Relaxed surfaces of Ti4GeN2 (Cmcm)

Miller indices refer to the conventional cell with roughly a = 3.2 Å, b = 10.2 Å, c = 10.7 Å. A slab's termination, or an adsorbate's site, needn't be the most stable one. Unless it was free, the lattice is the bulk crystal's, which may come from another functional.

A (130) slab with O added as an adsorbate (Ge8N16OTi32), relaxed in r2SCAN with the first 28 atoms held:
57
Lattice="6.9853 0 0 0 10.6169 0 0 0 23.1897" pbc="T T F"
Ge 6.591 7.963 5.834
Ti 2.073 7.963 6.394
Ti 4.553 6.439 6.494
Ti 4.553 9.487 6.494
N 2.517 5.991 6.686
N 2.517 9.934 6.686
N 5.265 0.662 7.025
N 5.265 4.646 7.025
Ti 0.361 5.402 7.029
Ti 0.361 10.523 7.029
Ge 1.224 2.654 7.164
Ti 3.276 1.101 7.401
Ti 5.685 2.654 7.383
Ti 3.276 4.208 7.401
Ge 4.45 7.963 8.479
Ti 6.966 7.963 8.528
Ti 2.392 6.43 8.755
Ti 2.392 9.495 8.755
N 0.344 5.959 8.998
N 0.344 9.966 8.998
Ti 5.243 5.316 9.207
Ti 5.243 10.609 9.207
N 3.157 0.669 9.409
N 3.157 4.639 9.409
Ti 1.146 1.144 9.681
Ti 1.146 4.164 9.681
Ti 3.584 2.654 9.752
Ge 6.082 2.654 9.851
Ge 2.277 7.963 10.856
Ti 4.774 7.963 10.941
Ti 0.223 6.454 11.011
Ti 0.223 9.471 11.011
N 5.199 5.973 11.291
N 5.199 9.952 11.291
Ti 3.114 0.017 11.491
Ti 3.114 5.291 11.491
N 1.019 0.652 11.686
N 1.018 4.656 11.686
Ti 5.942 1.146 11.932
Ti 5.941 4.163 11.932
Ti 1.366 2.654 12.124
Ge 3.866 2.654 12.198
Ti 5.081 6.398 13.3
Ti 2.669 7.963 13.338
Ti 5.081 9.527 13.299
Ge 0.147 7.963 13.529
Ti 1.047 0.126 13.652
Ti 1.046 5.183 13.652
N 3.099 5.963 13.68
N 3.099 9.962 13.68
N 5.906 0.649 13.928
N 5.906 4.66 13.929
Ti 3.84 1.205 14.252
Ti 3.84 4.105 14.251
Ti 6.255 2.654 14.382
Ge 1.684 2.655 14.778
O 4.652 2.654 15.364

A (130) slab with O added as an adsorbate (Ge8N16OTi32), relaxed in r2SCAN with the first 28 atoms held:
57
Lattice="6.9853 0 0 0 10.6169 0 0 0 23.1897" pbc="T T F"
Ge 6.591 7.963 5.834
Ti 2.073 7.963 6.394
Ti 4.553 6.439 6.494
Ti 4.553 9.487 6.494
N 2.517 5.991 6.686
N 2.517 9.934 6.686
N 5.265 0.662 7.025
N 5.265 4.646 7.025
Ti 0.361 5.402 7.029
Ti 0.361 10.523 7.029
Ge 1.224 2.654 7.164
Ti 3.276 1.101 7.401
Ti 5.685 2.654 7.383
Ti 3.276 4.208 7.401
Ge 4.45 7.963 8.479
Ti 6.966 7.963 8.528
Ti 2.392 6.43 8.755
Ti 2.392 9.495 8.755
N 0.344 5.959 8.998
N 0.344 9.966 8.998
Ti 5.243 5.316 9.207
Ti 5.243 10.609 9.207
N 3.157 0.669 9.409
N 3.157 4.639 9.409
Ti 1.146 1.144 9.681
Ti 1.146 4.164 9.681
Ti 3.584 2.654 9.752
Ge 6.082 2.654 9.851
Ge 2.291 7.963 10.864
Ti 0.228 6.45 11.012
Ti 4.78 7.963 10.954
Ti 0.228 9.475 11.012
N 5.216 5.989 11.314
N 5.216 9.937 11.314
Ti 3.142 0.005 11.476
Ti 3.142 5.303 11.476
N 1.034 0.65 11.681
N 1.034 4.659 11.681
Ti 5.964 1.118 11.934
Ti 5.964 4.19 11.934
Ti 1.39 2.654 12.152
Ge 3.914 2.654 12.196
Ti 5.122 6.476 13.404
Ge 0.288 7.963 13.435
Ti 2.8 7.962 13.368
Ti 5.121 9.449 13.403
Ti 1.041 0.079 13.631
Ti 1.041 5.228 13.632
N 3.061 5.85 13.587
N 3.062 10.075 13.587
N 5.873 0.682 14.005
N 5.873 4.627 14.005
Ti 3.85 1.142 14.181
Ti 3.85 4.167 14.181
Ti 6.343 2.654 14.299
O 4.413 7.963 14.448
Ge 1.807 2.655 14.854

A (130) slab with N added as an adsorbate (Ge8N17Ti32), relaxed in r2SCAN with the first 28 atoms held:
57
Lattice="6.9853 0 0 0 10.6169 0 0 0 23.1897" pbc="T T F"
Ge 6.591 7.963 5.834
Ti 2.073 7.963 6.394
Ti 4.553 6.439 6.494
Ti 4.553 9.487 6.494
N 2.517 5.991 6.686
N 2.517 9.934 6.686
N 5.265 0.662 7.025
N 5.265 4.646 7.025
Ti 0.361 5.402 7.029
Ti 0.361 10.523 7.029
Ge 1.224 2.654 7.164
Ti 3.276 1.101 7.401
Ti 5.685 2.654 7.383
Ti 3.276 4.208 7.401
Ge 4.45 7.963 8.479
Ti 6.966 7.963 8.528
Ti 2.392 6.43 8.755
Ti 2.392 9.495 8.755
N 0.344 5.959 8.998
N 0.344 9.966 8.998
Ti 5.243 5.316 9.207
Ti 5.243 10.609 9.207
N 3.157 0.669 9.409
N 3.157 4.639 9.409
Ti 1.146 1.144 9.681
Ti 1.146 4.164 9.681
Ti 3.584 2.654 9.752
Ge 6.082 2.654 9.851
Ge 2.27 7.963 10.848
Ti 4.768 7.963 10.938
Ti 0.218 6.452 11.013
Ti 0.218 9.474 11.013
N 5.191 5.967 11.288
N 5.191 9.958 11.288
Ti 3.104 0.019 11.491
Ti 3.104 5.29 11.491
N 1.012 0.658 11.687
N 1.012 4.651 11.687
Ti 5.94 1.143 11.936
Ti 5.939 4.166 11.936
Ti 1.362 2.655 12.124
Ge 3.863 2.654 12.214
Ti 5.061 6.404 13.288
Ti 2.64 7.963 13.327
Ti 5.061 9.522 13.288
Ge 0.124 7.963 13.519
Ti 1.035 0.126 13.653
Ti 1.035 5.183 13.653
N 3.089 5.98 13.669
N 3.09 9.947 13.669
N 5.892 0.647 13.915
N 5.891 4.662 13.915
Ti 3.853 1.206 14.301
Ti 3.853 4.103 14.301
Ti 6.221 2.654 14.417
Ge 1.661 2.655 14.768
N 4.583 2.655 15.338
